Relaxed point defects in CdZn2Sn3N6 (I-4)

Each is one defect in a periodic cell, named by the atoms that it adds and removes. Nearby atoms may have rearranged, and its site needn't be the most stable one. Unless it was free, the lattice is the bulk crystal's, which may come from another functional.

N in place of one Cd atom (Cd7N49Sn24Zn16, charge -1), loosely relaxed in r2SCAN+rVV10:
96
Lattice="0 9.6645 0 9.6645 4.8322 0 2.4161 -2.4161 -14.4297" pbc="T T T"
Sn 4.838 0.016 -14.426
N 3.617 -1.189 -13.265
N 6.054 1.23 -13.269
N 8.445 3.649 -13.264
N 3.619 3.664 -13.253
N 10.869 6.043 -13.295
N 6.037 6.062 -13.255
N 8.444 8.491 -13.267
N 10.879 10.895 -13.254
Zn 2.402 0.013 -12.129
Sn 4.833 2.434 -12.105
Sn 9.661 2.443 -12.1
Zn 7.237 4.849 -12.117
Zn 2.42 4.87 -12.099
Sn 4.82 7.272 -12.087
Sn 9.659 7.255 -12.132
Zn 7.231 9.681 -12.111
N 3.556 1.259 -10.977
N 8.381 6.114 -10.968
N 10.953 8.394 -10.993
N 8.376 10.953 -10.964
N 6.106 3.591 -10.947
N 10.933 3.598 -10.949
N 3.535 6.148 -10.919
N 6.083 8.437 -10.932
Sn 2.418 2.413 -9.699
Sn 7.234 2.424 -9.676
Sn 7.238 7.261 -9.684
Cd 9.65 9.633 -9.7
Cd 4.768 0.002 -9.578
Cd 4.817 4.859 -9.618
Cd 9.655 4.859 -9.626
Sn 2.393 7.302 -9.631
N 6.112 1.307 -8.368
N 3.55 3.508 -8.392
N 6.12 6.157 -8.364
N 10.926 6.182 -8.376
N 8.357 8.393 -8.379
N 10.944 10.909 -8.409
N 8.394 3.524 -8.336
N 3.423 8.452 -8.251
Zn 9.493 11.812 -7.384
Zn 4.864 2.456 -7.209
Sn 2.427 4.802 -7.229
Sn 7.239 4.855 -7.202
Zn 4.765 7.281 -7.188
Zn 9.645 7.297 -7.24
Sn 7.185 9.631 -7.213
Sn 2.311 0.131 -7.046
N 3.795 5.878 -6.207
N 3.78 1.21 -6.056
N 1.108 3.705 -6.071
N 8.555 5.994 -6.094
N 5.911 8.518 -6.058
N 8.488 10.727 -6.052
N 5.986 3.709 -6.047
N 1.282 7.478 -5.84
N 2.071 7.068 -5.116
Sn 9.853 4.937 -4.857
Cd 2.456 2.477 -4.761
Cd 7.294 2.46 -4.768
Sn 4.811 4.873 -4.781
Cd 7.238 7.235 -4.79
Sn 9.662 9.65 -4.727
Sn 4.804 9.666 -4.735
N 8.646 3.781 -3.575
N 5.966 5.98 -3.476
N 8.473 8.515 -3.469
N 3.64 8.589 -3.473
N 6.008 10.828 -3.486
N 1.184 1.219 -3.43
N 3.708 3.741 -3.448
N 1.085 5.857 -3.37
Zn 7.289 4.862 -2.384
Sn 4.771 7.289 -2.392
Sn 9.709 12.112 -2.378
Sn 4.856 2.437 -2.334
Zn 2.422 4.855 -2.309
Sn 9.658 7.288 -2.308
Zn 2.433 9.686 -2.324
Zn 7.245 9.689 -2.315
N 6.081 3.668 -1.188
N 8.45 6.042 -1.168
N 3.628 6.062 -1.156
N 1.214 8.492 -1.158
N 6.023 8.47 -1.182
N 3.64 10.904 -1.153
N 8.455 10.924 -1.175
N 1.21 3.648 -1.127
Zn 0.001 0.016 -0.011
Zn 4.841 4.856 -0.027
Sn 2.417 7.273 -0.005
Sn 7.224 7.258 -0.03
Zn 4.834 9.679 -0.018
Zn 9.66 9.707 -0.022
Sn 7.255 12.111 -0.003

N in place of one Cd atom (Cd7N49Sn24Zn16, charge +2, atomic moments summing to 0.8 μB), loosely relaxed in r2SCAN+rVV10:
96
Lattice="0 9.6645 0 9.6645 4.8322 0 2.4161 -2.4161 -14.4297" pbc="T T T"
Zn 12.077 2.431 -14.425
Zn 12.075 7.258 -14.409
N 3.613 -1.188 -13.27
N 6.046 1.208 -13.264
N 3.608 3.641 -13.266
N 8.435 3.634 -13.276
N 6.048 6.04 -13.276
N 10.862 6.032 -13.284
N 8.442 8.462 -13.276
N 10.87 10.873 -13.273
Zn 2.397 0.006 -12.126
Sn 4.822 2.424 -12.115
Sn 9.648 2.42 -12.119
Zn 2.402 4.838 -12.123
Zn 7.234 4.833 -12.121
Sn 4.829 7.249 -12.12
Sn 9.648 7.239 -12.115
Zn 7.242 9.658 -12.122
N 3.536 1.272 -10.96
N 6.093 3.582 -10.958
N 10.933 3.575 -10.971
N 3.551 6.095 -10.966
N 8.382 6.085 -10.958
N 6.122 8.382 -10.962
N 10.927 8.399 -10.968
N 8.374 10.93 -10.96
Cd 4.863 0.011 -9.706
Sn 2.41 2.443 -9.693
Sn 7.22 2.416 -9.701
Cd 9.662 4.83 -9.656
Sn 2.404 7.248 -9.714
Sn 7.255 7.235 -9.676
Cd 9.645 9.644 -9.67
Cd 4.825 4.847 -9.636
N 6.097 1.308 -8.358
N 3.526 3.545 -8.355
N 8.377 3.525 -8.365
N 3.578 8.334 -8.391
N 10.947 10.981 -8.377
N 6.134 6.125 -8.343
N 10.956 6.112 -8.342
N 8.379 8.354 -8.346
Zn 9.468 11.836 -7.44
Sn 2.618 0.102 -7.344
Zn 4.842 2.471 -7.23
Sn 7.241 4.811 -7.21
Sn 2.406 4.862 -7.213
Zn 4.839 7.227 -7.2
Zn 9.679 7.265 -7.21
Sn 7.208 9.64 -7.224
N 1.112 3.719 -6.083
N 5.908 3.746 -6.054
N 8.642 5.878 -6.088
N 3.69 6.017 -6.091
N 5.947 8.501 -6.065
N 8.5 10.805 -6.073
N 3.742 1.157 -6.044
N 1.558 8.276 -5.596
N 2.189 7.534 -4.959
Cd 2.408 2.445 -4.794
Cd 7.182 2.416 -4.794
Cd 7.28 7.244 -4.797
Sn 9.669 9.697 -4.786
Sn 4.778 4.898 -4.744
Sn 4.824 9.621 -4.749
Sn 9.565 4.908 -4.573
N 3.672 3.71 -3.481
N 1.149 5.975 -3.473
N 5.989 5.99 -3.489
N 3.611 8.532 -3.498
N 8.526 8.559 -3.498
N 5.96 10.78 -3.481
N 1.165 1.174 -3.442
N 8.472 3.652 -3.444
Sn 4.79 7.251 -2.36
Sn 4.823 2.42 -2.343
Zn 2.44 4.857 -2.339
Zn 7.204 4.853 -2.293
Sn 9.653 7.308 -2.297
Zn 2.411 9.665 -2.303
Zn 7.233 9.671 -2.322
Sn 9.675 12.076 -2.294
N 6.034 3.627 -1.172
N 1.226 3.672 -1.166
N 3.615 6.038 -1.169
N 8.447 6.048 -1.181
N 1.208 8.476 -1.156
N 6.02 8.465 -1.197
N 3.611 10.876 -1.175
N 8.444 10.856 -1.167
Sn 2.417 2.429 0
Zn 4.825 4.836 -0.005
Sn 2.416 7.25 0.001
Sn 7.22 7.253 -0.02
Zn 4.829 9.67 -0.017
Sn 7.242 12.082 -0.005

N in place of one Zn atom (Cd8N49Sn24Zn15, charge +1), loosely relaxed in r2SCAN+rVV10:
96
Lattice="0 9.6645 0 9.6645 4.8322 0 2.4161 -2.4161 -14.4297" pbc="T T T"
Sn 4.834 0.03 -14.423
Zn 2.42 2.378 -14.41
Sn 4.879 4.784 -14.313
N 2.522 6.153 -13.879
N 10.896 10.892 -13.612
N 6.112 1.226 -13.295
N 8.482 3.635 -13.298
N 10.87 6.042 -13.264
N 8.444 8.477 -13.261
N 3.705 -1.039 -13.165
N 3.665 3.542 -13.215
N 6.043 6.065 -13.238
Zn 2.445 0.042 -12.121
Sn 4.893 2.334 -12.056
Sn 9.735 2.476 -12.144
Zn 7.283 4.845 -12.099
Sn 4.809 7.318 -12.107
Sn 9.68 7.262 -12.112
Zn 7.258 9.678 -12.11
Zn 2.657 4.674 -11.91
N 6.155 3.564 -10.965
N 10.994 3.575 -10.977
N 8.411 6.109 -10.963
N 10.962 8.415 -10.96
N 8.47 10.948 -11.025
N 3.562 1.273 -10.901
N 3.592 6.11 -10.926
N 6.152 8.414 -10.945
Sn 7.316 2.42 -9.698
Cd 9.694 4.843 -9.653
Sn 2.428 7.251 -9.664
Sn 7.274 7.26 -9.673
Sn 2.427 2.425 -9.643
Cd 4.893 4.825 -9.619
Cd 4.861 9.657 -9.621
Cd 9.673 9.675 -9.643
N 6.162 1.32 -8.384
N 3.555 3.563 -8.357
N 8.41 3.554 -8.375
N 6.141 6.152 -8.357
N 10.94 6.15 -8.35
N 3.549 8.376 -8.361
N 8.411 8.373 -8.359
N 10.942 10.98 -8.369
Sn 2.411 0.006 -7.224
Zn 4.848 2.429 -7.247
Sn 7.267 4.842 -7.225
Sn 2.412 4.859 -7.224
Zn 4.84 7.262 -7.234
Zn 9.667 7.265 -7.194
Sn 7.275 9.676 -7.228
Zn 9.669 12.096 -7.227
N 3.714 1.152 -6.097
N 1.114 3.743 -6.066
N 5.94 3.725 -6.095
N 3.696 6.007 -6.089
N 8.552 5.97 -6.063
N 1.116 8.541 -6.076
N 5.966 8.538 -6.094
N 8.553 10.827 -6.077
Cd 2.387 2.427 -4.835
Cd 7.217 2.426 -4.834
Sn 9.654 4.821 -4.765
Sn 4.806 4.859 -4.8
Cd 2.392 7.256 -4.794
Cd 7.253 7.251 -4.789
Sn 4.84 9.672 -4.812
Sn 9.661 9.703 -4.755
N 1.131 1.128 -3.471
N 3.63 3.736 -3.517
N 8.466 3.716 -3.482
N 5.926 5.996 -3.508
N 8.53 8.541 -3.506
N 3.659 8.558 -3.495
N 5.961 10.808 -3.505
N 1.117 6.043 -3.419
Zn 2.586 9.907 -2.533
Sn 4.797 2.456 -2.405
Zn 7.182 9.578 -2.386
Zn 2.38 4.847 -2.327
Zn 7.216 4.894 -2.344
Sn 9.636 7.245 -2.304
Sn 4.81 7.273 -2.343
Sn 9.473 12.031 -2.327
N 8.346 6.095 -1.267
N 1.216 3.644 -1.181
N 5.996 3.654 -1.229
N 3.567 6.078 -1.187
N 5.983 8.485 -1.158
N 8.364 10.734 -1.188
N 3.624 10.902 -1.182
N 0.652 8.219 -0.589
Sn 7.12 11.986 -0.158
Zn 4.838 4.854 -0.012
Sn 7.263 7.274 -0.047
Zn 4.799 9.666 -0.014

N in place of one Zn atom (Cd8N49Sn24Zn15, charge +3), loosely relaxed in r2SCAN+rVV10:
96
Lattice="0 9.6645 0 9.6645 4.8322 0 2.4161 -2.4161 -14.4297" pbc="T T T"
Sn 4.78 0.075 -14.391
N 6.072 1.199 -13.255
N 8.453 3.681 -13.277
N 6.003 6.062 -13.261
N 10.834 6.1 -13.347
N 8.419 8.483 -13.255
N 10.898 10.854 -13.277
N 3.584 3.609 -13.248
N 3.471 -0.931 -12.814
Sn 4.822 2.383 -12.17
Sn 9.745 2.499 -12.214
Sn 9.647 7.213 -12.162
Zn 2.4 4.812 -12.101
Zn 7.224 4.825 -12.117
Zn 7.301 9.693 -12.113
Sn 4.887 7.207 -11.99
N 2.828 -0.306 -11.756
N 3.348 0.826 -11.161
N 11.428 3.858 -11.146
N 6.053 3.504 -10.967
N 8.375 6.063 -10.969
N 10.958 8.333 -10.985
N 8.519 11.028 -10.991
N 3.545 6.078 -10.932
N 6.156 8.426 -10.93
Sn 2.304 2.325 -9.669
Sn 7.292 2.422 -9.697
Cd 9.697 4.824 -9.694
Cd 9.691 9.656 -9.673
Cd 4.846 4.779 -9.598
Sn 2.534 7.234 -9.583
Sn 7.294 7.231 -9.645
Cd 4.921 9.63 -9.544
N 6.152 1.323 -8.384
N 3.523 3.442 -8.433
N 8.432 3.548 -8.412
N 6.121 6.119 -8.373
N 8.413 8.382 -8.368
N 10.949 10.982 -8.392
N 10.907 6.065 -8.335
N 3.596 8.4 -8.313
Sn 2.414 -0.002 -7.156
Zn 4.836 2.405 -7.22
Sn 2.414 4.791 -7.248
Sn 7.266 4.816 -7.221
Zn 4.882 7.226 -7.169
Zn 9.646 7.242 -7.185
Sn 7.271 9.671 -7.202
Zn 9.666 12.086 -7.204
N 3.719 1.151 -6.069
N 1.109 3.701 -6.091
N 5.952 3.685 -6.099
N 3.714 5.93 -6.116
N 8.536 5.962 -6.073
N 1.111 8.516 -6.058
N 5.957 8.55 -6.068
N 8.548 10.82 -6.069
Cd 2.407 2.424 -4.785
Sn 4.829 4.812 -4.775
Sn 9.654 4.832 -4.759
Cd 2.426 7.218 -4.806
Cd 7.242 7.247 -4.779
Sn 4.822 9.674 -4.751
Sn 9.664 9.671 -4.765
Cd 7.222 12.074 -4.768
N 1.142 1.139 -3.48
N 3.658 3.713 -3.468
N 8.494 3.711 -3.478
N 1.153 5.966 -3.47
N 5.953 5.968 -3.486
N 3.643 8.541 -3.486
N 8.5 8.551 -3.477
N 5.932 10.819 -3.442
Sn 4.796 7.254 -2.352
Sn 9.653 7.258 -2.357
Sn 9.646 12.083 -2.359
Sn 4.773 2.427 -2.3
Zn 2.408 4.845 -2.321
Zn 7.211 4.837 -2.348
Zn 2.393 9.675 -2.331
Zn 7.221 9.681 -2.331
N 1.179 3.642 -1.153
N 6.02 3.64 -1.155
N 8.428 6.056 -1.18
N 5.988 8.483 -1.195
N 8.433 10.893 -1.189
N 3.599 6.046 -1.141
N 1.189 8.481 -1.147
N 3.523 10.873 -1.088
Zn 9.499 4.738 -0.159
Zn 4.841 4.855 -0.028
Sn 2.38 7.249 0
Sn 7.243 7.323 -0.039
Zn 4.819 9.681 -0.013
Zn 9.6 9.674 -0.023
Sn 7.216 12.063 -0.019

N in place of one Zn atom (Cd8N49Sn24Zn15, charge -1), loosely relaxed in r2SCAN+rVV10:
96
Lattice="0 9.6645 0 9.6645 4.8322 0 2.4161 -2.4161 -14.4297" pbc="T T T"
Zn 2.482 2.41 -14.415
N 6.096 1.235 -13.267
N 3.66 3.658 -13.266
N 8.455 3.746 -13.298
N 6.046 6.051 -13.253
N 10.781 10.893 -13.302
N 3.656 -1.074 -13.208
N 10.92 6.067 -13.227
N 8.411 8.422 -13.215
Sn 4.804 7.302 -12.156
Zn 2.459 0.029 -12.089
Sn 4.868 2.431 -12.105
Sn 9.612 2.55 -12.099
Zn 2.476 4.844 -12.13
Zn 7.26 4.884 -12.125
Sn 9.682 7.235 -12.078
Zn 7.228 9.687 -12.082
N 6.137 3.602 -10.956
N 3.545 6.129 -10.981
N 10.954 8.456 -10.979
N 8.404 10.975 -10.964
N 3.576 1.327 -10.928
N 10.949 3.607 -10.942
N 8.403 6.105 -10.927
N 6.115 8.402 -10.947
Cd 4.838 0.017 -9.652
Sn 7.255 2.447 -9.666
Sn 2.432 2.478 -9.673
Cd 4.846 4.877 -9.668
Sn 2.42 7.27 -9.682
Sn 7.254 7.268 -9.674
Cd 9.685 4.862 -9.602
Cd 9.676 9.705 -9.641
N 6.125 1.319 -8.364
N 3.573 3.584 -8.362
N 8.395 3.551 -8.351
N 6.128 6.149 -8.36
N 10.973 6.179 -8.361
N 3.547 8.39 -8.364
N 8.404 8.383 -8.374
N 10.963 10.997 -8.352
Sn 2.423 0.03 -7.212
Zn 4.834 2.437 -7.219
Sn 2.435 4.865 -7.208
Sn 7.262 4.854 -7.213
Zn 4.837 7.268 -7.231
Zn 9.671 7.269 -7.209
Sn 7.273 9.682 -7.232
Zn 9.68 12.11 -7.193
N 3.713 1.167 -6.064
N 1.133 3.72 -6.093
N 5.964 3.715 -6.079
N 3.729 6.004 -6.06
N 8.56 5.979 -6.069
N 5.972 8.542 -6.104
N 1.124 8.578 -6.051
N 8.57 10.812 -6.096
Cd 2.36 2.42 -4.761
Sn 4.845 4.847 -4.771
Cd 2.41 7.28 -4.752
Cd 7.269 7.272 -4.788
Sn 4.858 9.674 -4.795
Sn 9.685 9.68 -4.77
Cd 7.27 12.073 -4.812
Sn 9.672 4.877 -4.717
N 3.683 3.708 -3.515
N 8.541 3.66 -3.49
N 1.149 5.975 -3.489
N 6.027 5.953 -3.463
N 3.741 8.547 -3.501
N 8.526 8.565 -3.522
N 5.99 10.812 -3.5
N 1.092 1.204 -3.397
Sn 4.768 2.379 -2.376
Zn 7.166 4.648 -2.429
Zn 7.272 9.652 -2.375
Zn 2.441 4.865 -2.343
Sn 4.862 7.262 -2.324
Zn 2.408 9.685 -2.327
Sn 9.702 12.1 -2.269
Sn 9.544 7.294 -2.173
N 1.429 8.353 -1.311
N 5.981 3.532 -1.184
N 1.288 3.687 -1.182
N 3.703 6.002 -1.172
N 6.095 8.461 -1.164
N 3.621 10.849 -1.157
N 8.474 10.813 -1.168
N 8.17 5.161 -0.661
N 8.635 13.77 -0.194
Sn 7.427 7.24 -0.071
Sn 7.141 11.912 -0.076
Sn 2.427 2.437 0.001
Zn 4.883 4.84 -0.004
Sn 2.48 7.238 -0.032
Zn 4.824 9.616 -0.009

N in place of one Zn atom (Cd8N49Sn24Zn15, charge +2, atomic moments summing to 0.7 μB), loosely relaxed in r2SCAN+rVV10:
96
Lattice="0 9.6645 0 9.6645 4.8322 0 2.4161 -2.4161 -14.4297" pbc="T T T"
Zn 2.412 2.385 -14.412
Sn 4.883 4.78 -14.335
N 2.534 6.253 -13.911
N 10.916 10.934 -13.618
N 6.086 1.207 -13.283
N 8.47 3.633 -13.303
N 10.862 6.041 -13.263
N 6.052 6.061 -13.26
N 8.448 8.482 -13.263
N 3.659 3.556 -13.227
N 3.791 -0.95 -13.048
Zn 2.382 0.075 -12.071
Sn 4.881 2.349 -12.054
Sn 9.715 2.481 -12.141
Zn 7.285 4.833 -12.097
Sn 9.667 7.259 -12.11
Zn 7.268 9.673 -12.108
Sn 4.866 7.237 -12.049
Zn 2.639 4.653 -11.907
N 6.146 3.564 -10.967
N 10.983 3.568 -10.976
N 8.395 6.109 -10.967
N 10.953 8.403 -10.957
N 8.461 10.943 -11.029
N 3.56 1.262 -10.913
N 3.572 6.095 -10.929
N 6.145 8.416 -10.946
Sn 7.31 2.417 -9.695
Sn 2.418 7.252 -9.656
Sn 7.278 7.258 -9.658
Sn 2.413 2.412 -9.639
Cd 4.883 4.811 -9.601
Cd 9.677 4.843 -9.648
Cd 4.858 9.661 -9.6
Cd 9.67 9.676 -9.64
N 6.159 1.318 -8.385
N 3.547 3.546 -8.361
N 8.404 3.548 -8.377
N 6.134 6.147 -8.36
N 10.933 6.138 -8.352
N 3.547 8.373 -8.363
N 8.409 8.377 -8.36
N 10.94 10.975 -8.369
Sn 2.407 0.001 -7.219
Zn 4.847 2.425 -7.242
Sn 2.41 4.85 -7.225
Sn 7.265 4.838 -7.223
Zn 4.837 7.257 -7.231
Zn 9.663 7.26 -7.194
Sn 7.272 9.677 -7.224
Zn 9.666 12.095 -7.226
N 3.712 1.148 -6.098
N 1.11 3.736 -6.07
N 5.941 3.719 -6.095
N 3.697 5.996 -6.093
N 8.549 5.967 -6.064
N 1.112 8.536 -6.077
N 5.964 8.533 -6.099
N 8.551 10.827 -6.08
Cd 2.39 2.427 -4.839
Cd 7.226 2.431 -4.829
Sn 9.651 4.815 -4.767
Sn 4.813 4.857 -4.801
Cd 7.246 7.246 -4.793
Cd 2.394 7.252 -4.804
Sn 4.843 9.67 -4.817
Sn 9.659 9.703 -4.762
N 1.126 1.13 -3.476
N 3.637 3.729 -3.515
N 8.469 3.72 -3.468
N 5.935 5.984 -3.497
N 8.522 8.545 -3.512
N 3.664 8.551 -3.503
N 5.97 10.8 -3.508
N 1.119 6.039 -3.428
Zn 2.591 9.903 -2.561
Sn 4.82 2.452 -2.421
Zn 2.38 4.849 -2.355
Sn 4.813 7.269 -2.351
Zn 7.188 9.584 -2.384
Zn 7.227 4.89 -2.319
Sn 9.619 7.243 -2.325
Sn 9.488 12.031 -2.331
N 1.198 3.649 -1.192
N 5.996 3.649 -1.214
N 3.569 6.065 -1.193
N 8.372 6.093 -1.237
N 5.981 8.485 -1.162
N 8.377 10.74 -1.184
N 3.626 10.894 -1.192
N 0.679 8.265 -0.602
Sn 7.14 11.991 -0.15
Sn 2.454 2.489 -0.067
Sn 7.254 7.275 -0.053
Zn 4.838 4.853 -0.019
Zn 4.817 9.676 -0.021

N in place of one Sn atom (Cd8N49Sn23Zn16, charge +1), loosely relaxed in r2SCAN+rVV10:
96
Lattice="0 9.6645 0 9.6645 4.8322 0 2.4161 -2.4161 -14.4297" pbc="T T T"
Sn 4.816 0.019 -14.421
Zn 12.074 12.055 -14.404
N 10.751 5.996 -13.403
N 3.603 -1.215 -13.279
N 3.571 3.632 -13.267
N 8.404 3.624 -13.301
N 6.037 6.019 -13.302
N 8.4 8.389 -13.337
N 10.839 10.85 -13.271
N 6.036 1.164 -13.232
Zn 2.353 -0.003 -12.174
Sn 4.799 2.415 -12.121
Sn 9.631 2.426 -12.122
Zn 2.395 4.812 -12.116
Zn 7.221 4.822 -12.119
Sn 4.82 7.225 -12.118
Sn 9.626 7.2 -12.134
Zn 7.227 9.633 -12.11
N 3.494 1.252 -10.987
N 6.089 3.559 -10.958
N 10.917 3.575 -10.975
N 3.531 6.087 -10.962
N 8.364 6.068 -10.953
N 6.095 8.378 -10.952
N 10.904 8.359 -10.976
N 8.363 10.926 -10.964
Cd 4.821 0.025 -9.667
Sn 2.392 2.404 -9.669
Sn 7.234 2.424 -9.669
Sn 7.241 7.238 -9.674
Sn 2.404 7.263 -9.691
Cd 9.668 9.666 -9.659
Cd 4.81 4.823 -9.639
Cd 9.654 4.826 -9.621
N 6.106 6.127 -8.358
N 3.549 8.376 -8.377
N 8.384 8.361 -8.364
N 10.943 10.976 -8.364
N 6.088 1.33 -8.329
N 3.531 3.521 -8.33
N 8.368 3.526 -8.322
N 10.948 6.116 -8.323
Sn 2.43 -0.022 -7.197
Zn 4.82 2.45 -7.154
Sn 7.228 4.843 -7.201
Sn 2.418 4.862 -7.206
Zn 4.831 7.266 -7.244
Zn 9.672 7.258 -7.21
Sn 7.263 9.681 -7.241
Zn 9.688 12.089 -7.189
N 1.127 3.712 -6.061
N 3.683 6.05 -6.058
N 5.993 8.509 -6.084
N 8.532 10.813 -6.061
N 3.73 1.081 -6.003
N 5.903 3.831 -5.96
N 8.558 5.947 -6.049
N 1.19 8.496 -5.987
Cd 2.442 2.442 -4.787
Cd 7.236 2.465 -4.821
Cd 7.313 7.266 -4.821
Sn 4.925 9.634 -4.755
Sn 9.681 9.695 -4.767
Sn 9.688 4.818 -4.744
Sn 4.773 5.024 -4.666
Cd 2.506 7.285 -4.619
N 1.215 1.098 -3.469
N 8.47 3.741 -3.464
N 3.692 3.761 -3.479
N 1.131 5.996 -3.461
N 8.542 8.515 -3.486
N 5.992 10.824 -3.482
N 4.178 8.235 -3.267
N 5.788 6.442 -3.212
N 5.229 7.568 -2.675
Sn 4.821 2.455 -2.355
Zn 7.297 9.716 -2.437
Zn 2.417 4.876 -2.269
Sn 9.693 7.225 -2.335
Sn 9.631 12.092 -2.319
Zn 7.266 4.823 -2.229
Zn 2.381 9.667 -2.183
N 5.827 8.206 -1.61
N 1.19 3.616 -1.172
N 6.035 3.636 -1.179
N 3.591 5.931 -1.154
N 8.468 6.013 -1.184
N 1.204 8.436 -1.152
N 8.41 10.847 -1.183
N 3.608 10.896 -1.203
Sn 7.124 7.173 -0.152
Sn 2.471 7.156 -0.066
Zn 4.715 9.649 -0.058
Zn 4.755 4.85 -0.04
Zn 9.646 9.653 -0.01
Sn 7.212 12.061 -0.002

N in place of one Sn atom (Cd8N49Sn23Zn16, charge +3), loosely relaxed in r2SCAN+rVV10:
96
Lattice="0 9.6645 0 9.6645 4.8322 0 2.4161 -2.4161 -14.4297" pbc="T T T"
Sn 9.645 4.822 -14.428
Zn 7.235 7.244 -14.424
N 3.622 -1.182 -13.322
N 6.047 1.206 -13.254
N 3.599 3.622 -13.283
N 8.433 3.618 -13.262
N 6.043 6.038 -13.261
N 10.882 6.038 -13.287
N 10.859 10.844 -13.323
N 8.432 8.452 -13.249
Zn 2.415 -0.03 -12.168
Zn 2.398 4.865 -12.164
Sn 4.818 2.426 -12.113
Sn 9.712 2.41 -12.125
Zn 7.236 4.826 -12.124
Sn 4.763 7.247 -12.125
Sn 9.663 7.228 -12.115
Zn 7.234 9.659 -12.116
N 11.026 3.569 -11.082
N 3.45 6.097 -11.075
N 3.534 1.246 -10.97
N 6.1 8.355 -10.96
N 10.948 8.409 -10.973
N 8.375 10.964 -10.963
N 6.053 3.618 -10.943
N 8.425 6.038 -10.946
Cd 4.826 -0.024 -9.756
Cd 9.651 9.676 -9.76
Sn 2.41 2.413 -9.715
Sn 7.2 2.434 -9.705
Cd 9.755 4.69 -9.715
Cd 4.723 4.969 -9.715
Sn 7.282 7.223 -9.705
N 2.413 7.239 -8.509
N 6.073 1.254 -8.413
N 3.592 3.508 -8.414
N 8.364 3.528 -8.389
N 6.119 6.127 -8.391
N 10.895 6.143 -8.417
N 1.632 6.352 -8.415
N 3.197 8.126 -8.398
N 8.413 8.399 -8.413
Sn 7.247 9.662 -7.271
Zn 4.89 2.394 -7.245
Sn 7.243 4.829 -7.238
Zn 9.6 7.257 -7.25
Sn 2.235 0.194 -7.076
Sn 2.586 4.627 -7.074
Zn 5.045 7.093 -7.051
Zn 9.442 12.242 -7.041
N 3.72 1.146 -6.09
N 1.1 3.677 -6.09
N 5.949 3.694 -6.089
N 3.743 5.962 -6.053
N 8.542 5.96 -6.088
N 5.942 8.551 -6.109
N 8.553 10.773 -6.109
N 1.083 8.531 -6.046
Cd 2.412 7.243 -4.758
Cd 7.262 7.265 -4.78
Sn 4.823 9.646 -4.759
Sn 9.663 9.67 -4.756
Cd 7.23 12.054 -4.781
Cd 2.409 2.411 -4.701
Sn 4.894 4.816 -4.711
Sn 9.598 4.846 -4.701
N 1.132 1.129 -3.465
N 3.691 3.702 -3.48
N 8.481 3.665 -3.466
N 1.151 5.962 -3.486
N 6.009 5.989 -3.467
N 3.674 8.525 -3.484
N 8.513 8.536 -3.489
N 5.977 10.78 -3.499
Sn 4.837 2.398 -2.336
Zn 2.424 4.842 -2.315
Zn 7.248 4.826 -2.297
Sn 4.829 7.253 -2.32
Sn 9.654 7.263 -2.311
Zn 2.414 9.657 -2.309
Zn 7.234 9.652 -2.321
Sn 9.659 12.063 -2.318
N 1.224 3.645 -1.179
N 6.031 3.62 -1.177
N 3.62 6.029 -1.166
N 8.442 6.037 -1.169
N 1.213 8.453 -1.177
N 6.038 8.468 -1.16
N 8.435 10.842 -1.177
N 3.623 10.858 -1.178
Sn 2.431 2.427 -0.021
Zn 4.834 4.825 -0.004
Zn 9.663 4.827 -0.024
Sn 2.418 7.25 -0.003
Zn 9.662 9.66 -0.023
Sn 7.223 12.055 -0.018
